Relaxed structures: Pnma MoO3(100) on P42/nmc ZrO2(100)

4 cells of MoO3(100) on 3 of ZrO2(100), with [010] along [010]; the film is strained by +0.0% and −2.5% in the plane and +2.3% along its normal. The learned potential PET-MAD placed the film on the substrate, for up to three pairs of terminations. DFT then relaxed up to 6 Å on each side of the interface, with the rest of the substrate held and the rest of the film rigid, and the same atoms of each slab alone.

The interface (24 Mo, 138 O and 33 Zr atoms), relaxed in r2SCAN+rVV10:
195
Lattice="3.5958 0 0 0 15.6035 0 0 0 53.76" pbc="T T F"
O 1.797 0.977 6.591
O 1.797 3.429 6.646
O 1.797 6.178 6.591
O 1.797 8.63 6.646
O 1.797 11.379 6.591
O 1.797 13.831 6.646
Zr 0 2.107 6.931
Zr 0 7.309 6.931
Zr 0 12.51 6.931
Zr 1.799 4.759 8.196
Zr 1.799 9.96 8.196
Zr 1.799 15.161 8.196
O 0.001 0.749 8.45
O 0.001 5.951 8.45
O 0.001 11.152 8.45
O 3.594 3.389 8.483
O 3.594 8.59 8.483
O 3.594 13.791 8.483
O 1.795 4.185 10.26
O 1.795 9.387 10.26
O 1.795 14.588 10.26
O 1.799 1.598 10.414
Zr 0.003 2.546 10.417
O 1.799 6.799 10.414
Zr 0.003 7.747 10.417
O 1.799 12 10.414
Zr 0.003 12.949 10.417
Zr 1.798 0 12.102
O 0 1.041 12.102
O 0 3.642 12.102
Zr 1.798 5.201 12.102
O 0 6.242 12.102
O 0 8.843 12.102
Zr 1.798 10.402 12.102
O 0 11.443 12.102
O 0 14.044 12.102
O 1.798 1.56 13.9
Zr 0 2.601 13.9
O 1.798 4.16 13.9
O 1.798 6.761 13.9
Zr 0 7.802 13.9
O 1.798 9.361 13.9
O 1.798 11.962 13.9
Zr 0 13.003 13.9
O 1.798 14.562 13.9
Zr 1.798 0 15.698
O 0 1.041 15.698
O 0 3.642 15.698
Zr 1.798 5.201 15.698
O 0 6.242 15.698
O 0 8.843 15.698
Zr 1.798 10.402 15.698
O 0 11.443 15.698
O 0 14.044 15.698
O 1.798 1.56 17.496
Zr 0 2.601 17.496
O 1.798 4.16 17.496
O 1.798 6.761 17.496
Zr 0 7.802 17.496
O 1.798 9.361 17.496
O 1.798 11.962 17.496
Zr 0 13.003 17.496
O 1.798 14.562 17.496
Zr 1.798 0 19.294
O 0 1.041 19.294
O 0 3.642 19.294
Zr 1.798 5.201 19.294
O 0 6.242 19.294
O 0 8.843 19.294
Zr 1.798 10.402 19.294
O 0 11.443 19.294
O 0 14.044 19.294
O 1.798 1.586 21.002
Zr 0 2.549 21
O 1.798 6.807 21.001
Zr 0 7.771 21.026
O 1.798 11.996 21.008
Zr 0 12.953 21.005
O 1.798 4.178 21.107
O 1.798 14.582 21.108
O 1.798 9.406 21.155
O 3.595 0.859 22.889
O 0 3.493 22.882
O 3.595 6.061 22.891
O 3.595 8.687 22.935
O 0 13.884 22.89
O 0 11.256 22.985
Zr 1.798 4.865 23.11
Zr 1.798 15.288 23.103
Zr 1.798 10.072 23.212
Zr 3.595 2.227 24.47
Zr 3.595 7.386 24.495
Zr 3.595 12.677 24.518
O 1.798 1.093 24.727
O 1.798 3.568 24.702
O 1.797 6.276 24.69
O 1.797 13.994 24.674
O 1.797 8.741 24.776
O 1.798 11.531 24.825
O 3.594 2.298 26.746
O 3.594 6.442 26.742
O 3.595 10.092 26.811
O 3.595 13.767 26.759
Mo 3.594 2.458 28.433
Mo 3.594 6.383 28.434
Mo 3.594 14.11 28.418
O 3.594 0.267 28.507
Mo 3.594 10.245 28.472
O 3.594 4.217 28.57
O 3.594 11.989 28.714
O 3.594 8.106 28.761
O 1.796 2.188 29.011
O 1.796 6.077 29.003
O 1.796 13.881 29.021
O 1.796 9.962 29.067
O 3.594 2.196 30.801
O 3.594 6.082 30.832
O 3.594 13.917 30.821
O 3.594 10.004 30.876
O 1.796 0.168 31.187
O 1.796 4.051 31.19
O 1.796 7.941 31.202
O 1.795 11.865 31.198
Mo 1.796 1.896 31.421
Mo 1.796 5.787 31.424
Mo 1.796 9.674 31.426
Mo 1.796 13.591 31.42
O 1.796 2.047 33.085
O 1.796 5.948 33.085
O 1.796 9.849 33.085
O 1.796 13.749 33.085
O 3.59 0.098 33.72
O 3.59 3.998 33.72
O 3.59 7.899 33.72
O 3.59 11.8 33.72
Mo 3.591 3.855 35.389
Mo 3.591 7.756 35.389
Mo 3.591 11.657 35.389
Mo 3.591 15.558 35.389
O 3.592 2.134 35.624
O 3.592 6.034 35.624
O 3.592 9.935 35.624
O 3.592 13.836 35.624
O 1.793 0.277 35.965
O 1.793 4.178 35.965
O 1.793 8.078 35.965
O 1.793 11.979 35.965
O 0.01 0.233 37.796
O 0.01 4.134 37.796
O 0.01 8.035 37.796
O 0.01 11.936 37.796
O 1.807 2.28 38.14
O 1.807 6.181 38.14
O 1.807 10.082 38.14
O 1.807 13.982 38.14
Mo 1.808 0.557 38.373
Mo 1.808 4.458 38.373
Mo 1.808 8.359 38.373
Mo 1.808 12.26 38.373
O 1.81 0.408 40.042
O 1.81 4.309 40.042
O 1.81 8.21 40.042
O 1.81 12.111 40.042
O 0.009 2.36 40.69
O 0.009 6.261 40.69
O 0.009 10.162 40.69
O 0.009 14.063 40.69
Mo 0.008 2.51 42.355
Mo 0.008 6.411 42.355
Mo 0.008 10.312 42.355
Mo 0.008 14.213 42.355
O 0.006 0.335 42.591
O 0.006 4.236 42.591
O 0.006 8.137 42.591
O 0.006 12.037 42.591
O 1.803 2.184 42.928
O 1.803 6.085 42.928
O 1.803 9.986 42.928
O 1.803 13.887 42.928
O 0.005 2.234 44.775
O 0.005 6.135 44.775
O 0.005 10.036 44.775
O 0.005 13.936 44.775
O 1.805 0.184 45.139
O 1.805 4.085 45.139
O 1.805 7.986 45.139
O 1.805 11.887 45.139
Mo 1.802 1.917 45.363
Mo 1.802 5.817 45.363
Mo 1.802 9.718 45.363
Mo 1.802 13.619 45.363
O 1.802 2.086 47.021
O 1.802 5.987 47.021
O 1.802 9.888 47.021
O 1.802 13.789 47.021

The strained slab of Pnma MoO3(100) alone (24 Mo and 72 O atoms), relaxed in r2SCAN+rVV10:
96
Lattice="3.5958 0 0 0 15.6035 0 0 0 33.6" pbc="T T F"
O 3.591 2.322 6.719
O 3.591 6.222 6.719
O 3.593 10.123 6.719
O 3.594 14.024 6.719
Mo 3.591 2.478 8.378
Mo 3.591 6.378 8.377
Mo 3.593 10.279 8.378
Mo 3.594 14.18 8.378
O 3.594 0.31 8.607
O 3.591 4.211 8.607
O 3.591 8.112 8.607
O 3.594 12.012 8.607
O 1.793 2.159 8.96
O 1.793 6.059 8.96
O 1.796 9.96 8.96
O 1.796 13.861 8.96
O 3.594 2.204 10.802
O 3.594 6.104 10.802
O 3.593 10.006 10.802
O 3.593 13.907 10.802
O 1.796 0.152 11.146
O 1.795 4.053 11.146
O 1.795 7.953 11.147
O 1.795 11.854 11.146
Mo 1.796 1.88 11.379
Mo 1.796 5.781 11.379
Mo 1.795 9.682 11.379
Mo 1.795 13.583 11.379
O 1.796 2.037 13.042
O 1.796 5.938 13.042
O 1.796 9.839 13.042
O 1.796 13.74 13.042
O 3.589 0.088 13.677
O 3.589 3.989 13.677
O 3.589 7.89 13.677
O 3.589 11.791 13.677
Mo 3.591 3.846 15.346
Mo 3.591 7.747 15.346
Mo 3.591 11.648 15.346
Mo 3.591 15.549 15.346
O 3.592 2.124 15.581
O 3.592 6.025 15.581
O 3.592 9.926 15.581
O 3.592 13.827 15.581
O 1.792 0.267 15.922
O 1.792 4.168 15.922
O 1.792 8.069 15.922
O 1.792 11.97 15.922
O 0.009 0.224 17.753
O 0.009 4.125 17.753
O 0.009 8.025 17.753
O 0.009 11.926 17.753
O 1.806 2.27 18.097
O 1.806 6.171 18.097
O 1.806 10.072 18.097
O 1.806 13.973 18.097
Mo 1.808 0.548 18.33
Mo 1.808 4.449 18.33
Mo 1.808 8.35 18.33
Mo 1.808 12.251 18.33
O 1.809 0.399 19.999
O 1.809 4.3 19.999
O 1.809 8.201 19.999
O 1.809 12.102 19.999
O 0.009 2.351 20.647
O 0.009 6.252 20.647
O 0.009 10.153 20.647
O 0.009 14.054 20.647
Mo 0.007 2.501 22.312
Mo 0.007 6.402 22.312
Mo 0.007 10.303 22.312
Mo 0.007 14.203 22.312
O 0.005 0.325 22.548
O 0.005 4.226 22.548
O 0.005 8.127 22.548
O 0.005 12.028 22.548
O 1.803 2.175 22.886
O 1.803 6.076 22.886
O 1.803 9.977 22.886
O 1.803 13.878 22.886
O 0.005 2.224 24.732
O 0.005 6.125 24.732
O 0.005 10.026 24.732
O 0.005 13.927 24.732
O 1.804 0.175 25.096
O 1.804 4.076 25.096
O 1.804 7.977 25.096
O 1.804 11.877 25.096
Mo 1.802 1.907 25.32
Mo 1.802 5.808 25.32
Mo 1.802 9.709 25.32
Mo 1.802 13.61 25.32
O 1.801 2.077 26.978
O 1.801 5.978 26.978
O 1.801 9.879 26.978
O 1.801 13.779 26.978
